Relaxed structures from a DFT study of Al at the Σ3 (112)[1-10] symmetric tilt grain boundary in bcc Mo

They can include metastable forms and reference structures, such as a clean host or a free molecule. Learned potentials proposed many of the starting structures, and made any amorphous part.

A periodic cell (1 Al and 119 Mo atoms), relaxed in r2SCAN with the first 18 atoms held:
120
Lattice="8.9117 0 0 4.4559 8.186 0 0 0 25.8702" pbc="T T T"
Mo 2.228 0.467 0
Mo 6.684 0.467 0
Mo 2.228 3.196 0
Mo 6.684 3.196 0
Mo 6.684 5.924 0
Mo 11.14 5.924 0
Mo 4.456 2.271 1.358
Mo 8.912 2.271 1.358
Mo 4.456 5 1.358
Mo 8.912 5 1.358
Mo 4.456 7.728 1.358
Mo 8.912 7.728 1.358
Mo 4.456 2.271 24.513
Mo 8.912 2.271 24.513
Mo 4.456 5 24.513
Mo 8.912 5 24.513
Mo 4.456 7.728 24.513
Mo 8.912 7.728 24.513
Mo 2.226 1.378 2.614
Mo 6.684 1.377 2.615
Mo 6.683 4.105 2.612
Mo 11.138 4.105 2.612
Mo 6.683 6.835 2.612
Mo 11.139 6.835 2.612
Mo 4.454 0.457 3.9
Mo 8.909 0.456 3.905
Mo 4.454 3.185 3.901
Mo 8.909 3.188 3.9
Mo 4.453 5.912 3.898
Mo 8.909 5.91 3.904
Mo 2.221 2.285 5.183
Mo 6.683 2.285 5.183
Mo 6.679 5.017 5.183
Mo 11.138 5.017 5.182
Mo 6.68 7.741 5.183
Mo 11.136 7.74 5.183
Mo 4.452 1.383 6.476
Mo 8.909 1.385 6.463
Mo 4.452 4.111 6.476
Mo 8.909 4.102 6.487
Mo 4.453 6.843 6.473
Mo 8.909 6.839 6.47
Mo 2.235 0.482 7.759
Mo 6.672 0.482 7.759
Mo 2.217 3.215 7.759
Mo 6.689 3.214 7.759
Mo 6.686 5.934 7.762
Mo 11.132 5.933 7.763
Mo 4.452 2.313 9.042
Mo 4.452 5.024 9.044
Mo 4.45 7.747 9.013
Mo 8.908 7.754 9.044
Mo 8.908 2.279 9.086
Mo 8.908 5.057 9.052
Mo 2.249 1.397 10.314
Mo 6.652 1.398 10.315
Mo 6.678 4.118 10.327
Mo 11.136 4.117 10.329
Mo 6.642 6.858 10.351
Mo 11.171 6.856 10.351
Mo 4.45 0.489 11.566
Al 8.906 0.521 11.555
Mo 4.449 3.238 11.587
Mo 8.905 3.271 11.581
Mo 4.45 5.924 11.589
Mo 8.906 5.956 11.582
Mo 2.195 2.24 12.919
Mo 6.7 2.239 12.917
Mo 6.678 4.982 12.954
Mo 11.129 4.982 12.954
Mo 6.683 7.699 12.952
Mo 11.124 7.701 12.95
Mo 4.448 0.417 14.281
Mo 8.904 0.41 14.256
Mo 4.448 3.135 14.282
Mo 8.904 3.16 14.297
Mo 4.448 5.87 14.309
Mo 8.904 5.886 14.294
Mo 2.218 1.332 15.55
Mo 6.68 1.331 15.549
Mo 2.22 4.057 15.549
Mo 6.678 4.056 15.548
Mo 6.679 6.785 15.547
Mo 11.131 6.785 15.548
Mo 4.45 2.249 16.82
Mo 8.906 2.25 16.821
Mo 4.451 4.979 16.833
Mo 8.907 4.984 16.836
Mo 4.451 7.712 16.818
Mo 8.907 7.715 16.829
Mo 2.224 0.437 18.111
Mo 6.68 0.438 18.112
Mo 2.222 3.166 18.113
Mo 6.681 3.165 18.113
Mo 6.677 5.895 18.11
Mo 11.137 5.895 18.111
Mo 4.451 1.348 19.4
Mo 8.908 1.343 19.4
Mo 4.452 4.074 19.399
Mo 8.907 4.074 19.398
Mo 4.452 6.805 19.404
Mo 8.908 6.805 19.403
Mo 2.223 2.257 20.692
Mo 6.68 2.257 20.692
Mo 6.681 4.987 20.695
Mo 11.135 4.987 20.695
Mo 6.68 7.714 20.693
Mo 11.136 7.714 20.693
Mo 4.453 0.438 21.973
Mo 8.909 0.439 21.973
Mo 4.453 3.167 21.973
Mo 8.909 3.165 21.973
Mo 4.453 5.894 21.971
Mo 8.909 5.894 21.972
Mo 2.227 1.366 23.258
Mo 6.683 1.366 23.259
Mo 6.683 4.094 23.258
Mo 11.139 4.095 23.259
Mo 6.683 6.824 23.259
Mo 11.139 6.824 23.259

A periodic cell (1 Al and 119 Mo atoms), relaxed in r2SCAN with the first 18 atoms held:
120
Lattice="8.9117 0 0 4.4559 8.186 0 0 0 25.8702" pbc="T T T"
Mo 2.228 0.467 0
Mo 6.684 0.467 0
Mo 2.228 3.196 0
Mo 6.684 3.196 0
Mo 6.684 5.924 0
Mo 11.14 5.924 0
Mo 4.456 2.271 1.358
Mo 8.912 2.271 1.358
Mo 4.456 5 1.358
Mo 8.912 5 1.358
Mo 4.456 7.728 1.358
Mo 8.912 7.728 1.358
Mo 4.456 2.271 24.513
Mo 8.912 2.271 24.513
Mo 4.456 5 24.513
Mo 8.912 5 24.513
Mo 4.456 7.728 24.513
Mo 8.912 7.728 24.513
Mo 2.227 1.366 2.617
Mo 6.683 1.37 2.614
Mo 6.684 4.098 2.613
Mo 11.139 4.099 2.615
Mo 6.683 6.824 2.61
Mo 11.139 6.824 2.619
Mo 4.453 0.441 3.901
Mo 8.911 0.441 3.901
Mo 4.452 3.171 3.898
Mo 8.913 3.171 3.899
Mo 4.456 5.903 3.899
Mo 8.908 5.903 3.899
Mo 2.225 2.264 5.17
Mo 6.681 2.261 5.184
Mo 6.681 4.989 5.186
Mo 11.137 4.981 5.191
Mo 6.682 7.721 5.186
Mo 11.136 7.717 5.179
Mo 4.462 1.355 6.465
Mo 8.901 1.354 6.466
Mo 4.446 4.088 6.464
Mo 8.917 4.088 6.465
Mo 4.448 6.806 6.469
Mo 8.915 6.806 6.469
Mo 2.225 0.435 7.722
Mo 6.682 0.431 7.759
Mo 2.226 3.15 7.79
Mo 6.682 3.174 7.761
Mo 6.682 5.889 7.761
Mo 11.138 5.923 7.767
Mo 4.482 2.273 9.019
Mo 8.879 2.273 9.019
Mo 4.454 4.992 9.037
Mo 8.908 4.992 9.036
Mo 4.485 7.74 9.062
Mo 8.875 7.741 9.061
Al 2.224 1.337 10.327
Mo 6.679 1.331 10.322
Mo 6.679 4.062 10.332
Mo 11.135 4.095 10.312
Mo 6.679 6.759 10.322
Mo 11.136 6.783 10.323
Mo 4.476 0.408 11.596
Mo 8.879 0.408 11.593
Mo 4.42 3.132 11.558
Mo 8.936 3.13 11.558
Mo 4.446 5.881 11.585
Mo 8.91 5.881 11.584
Mo 2.222 2.276 12.946
Mo 6.676 2.267 12.935
Mo 6.676 4.973 12.928
Mo 11.132 4.99 12.936
Mo 6.676 7.73 12.9
Mo 11.133 7.715 12.928
Mo 4.448 0.484 14.296
Mo 8.907 0.486 14.295
Mo 4.451 3.212 14.291
Mo 8.903 3.213 14.29
Mo 4.449 5.937 14.292
Mo 8.904 5.938 14.292
Mo 2.222 1.373 15.545
Mo 6.678 1.372 15.537
Mo 6.678 4.1 15.545
Mo 11.134 4.101 15.545
Mo 6.678 6.836 15.533
Mo 11.134 6.832 15.545
Mo 4.451 2.3 16.83
Mo 8.908 2.3 16.83
Mo 4.454 5.03 16.829
Mo 8.905 5.029 16.828
Mo 4.453 7.757 16.829
Mo 8.907 7.757 16.829
Mo 2.225 0.471 18.108
Mo 6.681 0.471 18.109
Mo 2.224 3.199 18.109
Mo 6.681 3.199 18.109
Mo 6.68 5.928 18.111
Mo 11.136 5.928 18.111
Mo 4.452 1.375 19.403
Mo 8.909 1.375 19.403
Mo 4.453 4.105 19.402
Mo 8.909 4.106 19.402
Mo 4.454 6.833 19.402
Mo 8.909 6.832 19.402
Mo 2.225 2.28 20.691
Mo 6.681 2.28 20.692
Mo 6.681 5.009 20.691
Mo 11.137 5.009 20.692
Mo 6.681 7.737 20.691
Mo 11.137 7.737 20.691
Mo 4.454 0.453 21.972
Mo 8.91 0.454 21.972
Mo 4.454 3.182 21.972
Mo 8.909 3.182 21.972
Mo 4.454 5.911 21.971
Mo 8.91 5.911 21.972
Mo 2.228 1.375 23.259
Mo 6.683 1.374 23.259
Mo 6.684 4.103 23.259
Mo 11.14 4.103 23.258
Mo 6.684 6.831 23.259
Mo 11.14 6.832 23.259

A periodic cell (1 Al and 119 Mo atoms), relaxed in r2SCAN with the first 18 atoms held:
120
Lattice="8.9117 0 0 4.4559 8.186 0 0 0 25.8702" pbc="T T T"
Mo 2.228 0.467 0
Mo 6.684 0.467 0
Mo 2.228 3.196 0
Mo 6.684 3.196 0
Mo 6.684 5.924 0
Mo 11.14 5.924 0
Mo 4.456 2.271 1.358
Mo 8.912 2.271 1.358
Mo 4.456 5 1.358
Mo 8.912 5 1.358
Mo 4.456 7.728 1.358
Mo 8.912 7.728 1.358
Mo 4.456 2.271 24.513
Mo 8.912 2.271 24.513
Mo 4.456 5 24.513
Mo 8.912 5 24.513
Mo 4.456 7.728 24.513
Mo 8.912 7.728 24.513
Mo 2.228 1.372 2.613
Mo 6.683 1.371 2.613
Mo 6.682 4.101 2.612
Mo 11.139 4.101 2.612
Mo 6.683 6.83 2.613
Mo 11.139 6.829 2.612
Mo 4.454 0.448 3.898
Mo 8.909 0.448 3.897
Mo 4.454 3.176 3.9
Mo 8.91 3.176 3.899
Mo 4.452 5.904 3.898
Mo 8.91 5.904 3.898
Mo 2.223 2.27 5.181
Mo 6.68 2.272 5.181
Mo 6.681 5 5.18
Mo 11.136 5.002 5.181
Mo 6.68 7.726 5.179
Mo 11.136 7.728 5.183
Mo 4.453 1.366 6.473
Mo 8.909 1.366 6.472
Mo 4.451 4.095 6.47
Mo 8.91 4.096 6.47
Mo 4.455 6.827 6.47
Mo 8.907 6.826 6.47
Mo 2.225 0.461 7.758
Mo 6.681 0.459 7.759
Mo 2.225 3.191 7.758
Mo 6.68 3.189 7.766
Mo 6.681 5.915 7.766
Mo 11.137 5.913 7.772
Mo 4.458 2.283 9.036
Mo 8.901 2.283 9.035
Mo 4.446 5.016 9.037
Mo 8.913 5.015 9.037
Mo 4.451 7.74 9.046
Mo 8.908 7.741 9.046
Mo 2.221 1.359 10.313
Mo 6.678 1.355 10.332
Mo 2.222 4.069 10.338
Mo 6.678 4.085 10.331
Mo 6.678 6.805 10.323
Mo 11.134 6.828 10.334
Mo 4.426 0.47 11.597
Mo 8.927 0.47 11.595
Mo 4.456 3.189 11.575
Mo 8.897 3.191 11.577
Mo 4.443 5.914 11.577
Mo 8.91 5.915 11.577
Al 2.22 2.205 12.936
Mo 6.676 2.247 12.938
Mo 6.675 4.994 12.938
Mo 11.13 4.988 12.938
Mo 6.675 7.644 12.938
Mo 11.133 7.721 12.938
Mo 4.425 0.46 14.276
Mo 8.927 0.46 14.277
Mo 4.456 3.18 14.296
Mo 8.896 3.179 14.294
Mo 4.442 5.904 14.293
Mo 8.909 5.906 14.294
Mo 6.677 1.349 15.542
Mo 2.221 4.062 15.533
Mo 6.678 4.079 15.542
Mo 11.133 6.822 15.539
Mo 2.22 1.352 15.56
Mo 6.677 6.799 15.55
Mo 4.458 2.277 16.837
Mo 8.9 2.276 16.837
Mo 4.445 5.009 16.835
Mo 8.913 5.008 16.834
Mo 4.45 7.733 16.827
Mo 8.908 7.734 16.827
Mo 2.225 0.455 18.114
Mo 6.68 0.453 18.113
Mo 2.225 3.184 18.114
Mo 6.679 3.183 18.106
Mo 6.68 5.908 18.107
Mo 11.135 5.907 18.098
Mo 4.453 1.362 19.399
Mo 8.909 1.362 19.399
Mo 4.451 4.09 19.402
Mo 8.909 4.091 19.401
Mo 4.455 6.823 19.402
Mo 8.906 6.822 19.401
Mo 2.224 2.267 20.691
Mo 6.681 2.27 20.692
Mo 6.681 4.998 20.692
Mo 11.136 5 20.691
Mo 6.68 7.724 20.694
Mo 11.136 7.725 20.689
Mo 4.454 0.445 21.973
Mo 8.909 0.445 21.974
Mo 4.454 3.174 21.971
Mo 8.91 3.174 21.972
Mo 4.453 5.902 21.973
Mo 8.909 5.901 21.974
Mo 2.228 1.371 23.259
Mo 6.683 1.37 23.258
Mo 6.683 4.099 23.26
Mo 11.139 4.099 23.259
Mo 6.683 6.828 23.258
Mo 11.139 6.827 23.259

A slab (1 Al and 119 Mo atoms), relaxed in r2SCAN with the first 18 atoms held:
120
Lattice="8.9117 0 0 4.4559 8.186 0 0 0 37.14" pbc="T T F"
Mo 4.454 2.361 16.59
Mo 8.91 2.361 16.59
Mo 4.454 5.09 16.59
Mo 8.91 5.09 16.59
Mo 4.454 7.818 16.59
Mo 8.91 7.818 16.59
Mo 2.226 0.507 17.919
Mo 6.682 0.507 17.919
Mo 2.226 3.236 17.919
Mo 6.682 3.236 17.919
Mo 6.682 5.965 17.919
Mo 11.138 5.965 17.919
Mo 4.454 2.205 19.281
Mo 8.91 2.205 19.281
Mo 4.454 4.934 19.281
Mo 8.91 4.934 19.281
Mo 4.454 7.663 19.281
Mo 8.91 7.663 19.281
Al 8.907 0.473 6.417
Mo 4.454 0.485 6.511
Mo 4.45 3.188 6.513
Mo 8.906 3.248 6.524
Mo 4.452 5.862 6.53
Mo 8.908 6.03 6.518
Mo 2.254 1.454 7.607
Mo 6.65 1.455 7.609
Mo 6.706 4.155 7.593
Mo 11.11 4.155 7.593
Mo 6.618 6.909 7.566
Mo 11.198 6.909 7.566
Mo 8.91 2.364 8.843
Mo 4.452 2.398 8.889
Mo 4.454 5.097 8.88
Mo 8.909 5.162 8.864
Mo 8.909 7.852 8.882
Mo 4.452 7.827 8.952
Mo 2.228 0.557 10.167
Mo 6.68 0.557 10.167
Mo 2.214 3.284 10.168
Mo 6.692 3.285 10.169
Mo 6.689 6.006 10.155
Mo 11.13 6.005 10.154
Mo 4.454 1.449 11.479
Mo 8.91 1.46 11.496
Mo 4.454 4.183 11.481
Mo 8.909 4.177 11.469
Mo 4.454 6.918 11.472
Mo 8.91 6.913 11.489
Mo 6.681 7.803 12.75
Mo 11.138 7.803 12.749
Mo 2.222 2.348 12.753
Mo 6.685 2.349 12.753
Mo 6.679 5.083 12.755
Mo 11.141 5.082 12.755
Mo 4.454 0.54 14.036
Mo 8.909 0.534 14.03
Mo 4.454 3.269 14.034
Mo 8.91 3.273 14.035
Mo 4.454 5.994 14.04
Mo 8.91 5.994 14.032
Mo 2.226 1.454 15.311
Mo 6.683 1.454 15.311
Mo 6.682 4.181 15.314
Mo 11.137 4.181 15.314
Mo 6.684 6.912 15.315
Mo 11.137 6.912 15.315
Mo 2.226 1.325 20.534
Mo 6.683 1.325 20.533
Mo 2.227 4.054 20.534
Mo 6.683 4.054 20.533
Mo 6.683 6.783 20.534
Mo 11.138 6.783 20.534
Mo 4.455 0.398 21.832
Mo 8.911 0.398 21.832
Mo 4.455 3.126 21.832
Mo 8.911 3.126 21.832
Mo 4.455 5.854 21.831
Mo 8.911 5.855 21.832
Mo 2.228 2.227 23.103
Mo 6.684 2.227 23.103
Mo 6.684 4.955 23.103
Mo 11.139 4.955 23.103
Mo 6.684 7.684 23.103
Mo 11.14 7.684 23.103
Mo 4.456 1.303 24.397
Mo 8.912 1.303 24.397
Mo 4.456 4.032 24.397
Mo 8.912 4.032 24.397
Mo 4.456 6.76 24.397
Mo 8.912 6.76 24.397
Mo 2.228 0.408 25.66
Mo 6.684 0.408 25.66
Mo 2.228 3.136 25.66
Mo 6.684 3.136 25.66
Mo 6.684 5.865 25.66
Mo 11.14 5.865 25.66
Mo 4.456 2.235 26.988
Mo 8.912 2.235 26.988
Mo 4.456 4.963 26.988
Mo 8.912 4.963 26.988
Mo 4.456 7.692 26.988
Mo 8.912 7.692 26.988
Mo 2.229 1.351 28.265
Mo 6.685 1.351 28.265
Mo 2.229 4.08 28.265
Mo 6.684 4.08 28.265
Mo 6.684 6.809 28.265
Mo 11.14 6.809 28.265
Mo 4.456 0.367 29.557
Mo 8.912 0.367 29.557
Mo 4.456 3.096 29.557
Mo 8.912 3.096 29.557
Mo 4.456 5.824 29.557
Mo 8.912 5.824 29.557
Mo 2.229 2.172 30.635
Mo 6.685 2.172 30.635
Mo 6.685 4.901 30.635
Mo 11.141 4.901 30.635
Mo 6.685 7.629 30.635
Mo 11.141 7.629 30.635

A slab (1 Al and 120 Mo atoms), relaxed in r2SCAN with the first 18 atoms held:
121
Lattice="8.9117 0 0 4.4559 8.186 0 0 0 37.14" pbc="T T F"
Mo 4.454 2.361 16.59
Mo 8.91 2.361 16.59
Mo 4.454 5.09 16.59
Mo 8.91 5.09 16.59
Mo 4.454 7.818 16.59
Mo 8.91 7.818 16.59
Mo 2.226 0.507 17.919
Mo 6.682 0.507 17.919
Mo 2.226 3.236 17.919
Mo 6.682 3.236 17.919
Mo 6.682 5.965 17.919
Mo 11.138 5.965 17.919
Mo 4.454 2.205 19.281
Mo 8.91 2.205 19.281
Mo 4.454 4.934 19.281
Mo 8.91 4.934 19.281
Mo 4.454 7.663 19.281
Mo 8.91 7.663 19.281
Mo 4.452 0.484 6.511
Mo 8.908 0.484 6.511
Mo 4.452 3.212 6.511
Mo 8.908 3.212 6.511
Mo 4.452 5.941 6.511
Mo 8.908 5.941 6.511
Mo 2.224 1.408 7.585
Mo 6.68 1.408 7.585
Mo 6.68 4.137 7.585
Mo 11.136 4.137 7.585
Mo 6.68 6.866 7.585
Mo 11.136 6.866 7.585
Mo 4.454 2.394 8.878
Mo 8.91 2.394 8.878
Mo 4.454 5.122 8.878
Mo 8.91 5.122 8.878
Mo 4.454 7.851 8.878
Mo 8.91 7.851 8.878
Mo 2.226 0.548 10.157
Mo 6.682 0.548 10.157
Mo 2.226 3.277 10.157
Mo 6.682 3.277 10.157
Mo 6.682 6.005 10.157
Mo 11.138 6.005 10.157
Mo 4.454 1.451 11.486
Mo 8.91 1.452 11.486
Mo 4.454 4.18 11.485
Mo 8.91 4.18 11.486
Mo 4.454 6.909 11.486
Mo 8.91 6.909 11.486
Mo 2.226 2.342 12.752
Mo 6.682 2.342 12.752
Mo 6.682 5.071 12.752
Mo 11.138 5.071 12.752
Mo 6.682 7.8 12.752
Mo 11.138 7.8 12.752
Mo 4.454 0.537 14.034
Mo 8.91 0.537 14.034
Mo 4.454 3.265 14.034
Mo 8.91 3.265 14.034
Mo 4.454 5.994 14.034
Mo 8.91 5.994 14.034
Mo 2.226 1.452 15.311
Mo 6.682 1.452 15.311
Mo 6.682 4.18 15.311
Mo 11.138 4.18 15.311
Mo 6.682 6.909 15.31
Mo 11.138 6.909 15.31
Mo 2.227 1.325 20.534
Mo 6.681 1.325 20.534
Mo 2.226 4.056 20.535
Mo 6.681 4.056 20.535
Mo 6.682 6.784 20.532
Mo 11.137 6.783 20.532
Mo 4.453 0.397 21.83
Mo 8.909 0.396 21.829
Mo 4.454 3.125 21.831
Mo 8.909 3.125 21.829
Mo 4.453 5.857 21.83
Mo 8.91 5.857 21.831
Mo 2.224 2.228 23.101
Mo 6.683 2.228 23.101
Mo 6.683 4.954 23.096
Mo 11.136 4.954 23.097
Mo 6.682 7.684 23.105
Mo 11.138 7.685 23.106
Mo 4.453 1.304 24.399
Mo 8.91 1.31 24.398
Mo 4.454 4.032 24.397
Mo 8.91 4.037 24.397
Mo 4.453 6.761 24.393
Mo 8.909 6.764 24.4
Mo 2.225 0.412 25.661
Mo 6.68 0.413 25.661
Mo 2.226 3.141 25.663
Mo 6.682 3.141 25.663
Mo 6.688 5.868 25.67
Mo 11.131 5.868 25.67
Mo 4.453 2.229 26.993
Mo 8.908 2.242 26.981
Mo 4.452 4.961 26.985
Mo 8.909 4.959 26.997
Mo 4.453 7.684 26.969
Mo 8.909 7.69 27.001
Mo 2.228 1.353 28.255
Mo 6.678 1.352 28.255
Mo 6.683 4.084 28.268
Mo 11.133 4.083 28.268
Mo 6.692 6.801 28.253
Mo 11.126 6.8 28.253
Mo 8.908 0.332 29.465
Mo 4.452 3.101 29.547
Mo 4.451 5.807 29.534
Mo 4.452 0.357 29.587
Mo 8.907 3.115 29.605
Mo 8.907 5.847 29.574
Mo 6.659 4.923 30.644
Mo 11.157 4.924 30.645
Mo 2.225 2.174 30.66
Mo 6.677 2.173 30.66
Mo 6.622 7.674 30.678
Mo 11.193 7.674 30.679
Al 8.907 1.274 31.892

A slab (1 Al and 119 Mo atoms), relaxed in r2SCAN with the first 18 atoms held:
120
Lattice="8.9117 0 0 4.4559 8.186 0 0 0 37.14" pbc="T T F"
Mo 4.454 2.361 16.59
Mo 8.91 2.361 16.59
Mo 4.454 5.09 16.59
Mo 8.91 5.09 16.59
Mo 4.454 7.818 16.59
Mo 8.91 7.818 16.59
Mo 2.226 0.507 17.919
Mo 6.682 0.507 17.919
Mo 2.226 3.236 17.919
Mo 6.682 3.236 17.919
Mo 6.682 5.965 17.919
Mo 11.138 5.965 17.919
Mo 4.454 2.205 19.281
Mo 8.91 2.205 19.281
Mo 4.454 4.934 19.281
Mo 8.91 4.934 19.281
Mo 4.454 7.663 19.281
Mo 8.91 7.663 19.281
Mo 4.453 0.478 6.513
Mo 8.909 0.478 6.513
Mo 4.453 3.207 6.513
Mo 8.909 3.207 6.513
Mo 4.453 5.936 6.513
Mo 8.909 5.935 6.513
Mo 2.225 1.403 7.587
Mo 6.681 1.403 7.587
Mo 6.681 4.132 7.587
Mo 11.137 4.132 7.587
Mo 6.681 6.861 7.588
Mo 11.137 6.861 7.587
Mo 4.455 2.389 8.88
Mo 8.91 2.389 8.88
Mo 4.455 5.117 8.88
Mo 8.91 5.117 8.88
Mo 4.455 7.846 8.88
Mo 8.91 7.846 8.88
Mo 2.227 0.544 10.159
Mo 6.683 0.544 10.159
Mo 2.227 3.272 10.159
Mo 6.683 3.272 10.159
Mo 6.683 6.001 10.159
Mo 11.139 6.001 10.159
Mo 4.455 1.448 11.487
Mo 8.911 1.448 11.487
Mo 4.455 4.176 11.487
Mo 8.911 4.176 11.487
Mo 4.455 6.905 11.487
Mo 8.911 6.905 11.487
Mo 2.226 2.339 12.753
Mo 6.682 2.339 12.753
Mo 6.682 5.068 12.753
Mo 11.138 5.068 12.753
Mo 6.682 7.796 12.753
Mo 11.138 7.796 12.753
Mo 4.455 0.534 14.035
Mo 8.911 0.534 14.035
Mo 4.455 3.263 14.035
Mo 8.91 3.263 14.035
Mo 4.455 5.991 14.035
Mo 8.911 5.992 14.035
Mo 2.226 1.45 15.311
Mo 6.682 1.45 15.311
Mo 6.683 4.179 15.311
Mo 11.138 4.179 15.311
Mo 6.683 6.907 15.311
Mo 11.138 6.908 15.311
Mo 2.225 1.327 20.533
Mo 6.683 1.327 20.534
Mo 2.226 4.054 20.531
Mo 6.682 4.054 20.531
Mo 6.682 6.784 20.532
Mo 11.137 6.784 20.532
Mo 4.454 0.398 21.829
Mo 8.91 0.395 21.835
Mo 4.454 3.127 21.832
Mo 8.909 3.131 21.831
Mo 4.454 5.854 21.827
Mo 8.91 5.855 21.832
Mo 2.226 2.229 23.104
Mo 6.684 2.228 23.103
Mo 6.68 4.96 23.104
Mo 11.142 4.96 23.103
Mo 6.683 7.686 23.105
Mo 11.138 7.687 23.105
Mo 4.455 1.304 24.402
Mo 8.911 1.31 24.388
Mo 4.455 4.034 24.402
Mo 8.911 4.028 24.401
Mo 4.455 6.764 24.407
Mo 8.911 6.762 24.391
Mo 2.235 0.407 25.655
Mo 6.676 0.408 25.656
Mo 2.222 3.139 25.658
Mo 6.688 3.139 25.658
Mo 6.689 5.86 25.66
Mo 11.133 5.86 25.66
Mo 4.455 7.684 26.939
Mo 4.455 2.239 26.992
Mo 8.911 2.214 26.993
Mo 4.455 4.953 26.993
Mo 8.911 4.976 26.981
Mo 8.911 7.684 26.986
Mo 2.228 1.349 28.254
Mo 6.683 1.349 28.255
Mo 2.227 4.076 28.261
Mo 6.684 4.076 28.261
Mo 6.654 6.825 28.273
Mo 11.169 6.825 28.273
Mo 8.911 3.168 29.523
Mo 4.456 0.344 29.569
Al 8.912 0.408 29.626
Mo 4.455 3.096 29.566
Mo 4.456 5.82 29.554
Mo 8.911 5.831 29.558
Mo 2.194 2.156 30.609
Mo 6.718 2.156 30.609
Mo 6.687 4.889 30.641
Mo 11.135 4.889 30.639
Mo 6.777 7.586 30.644
Mo 11.047 7.585 30.644
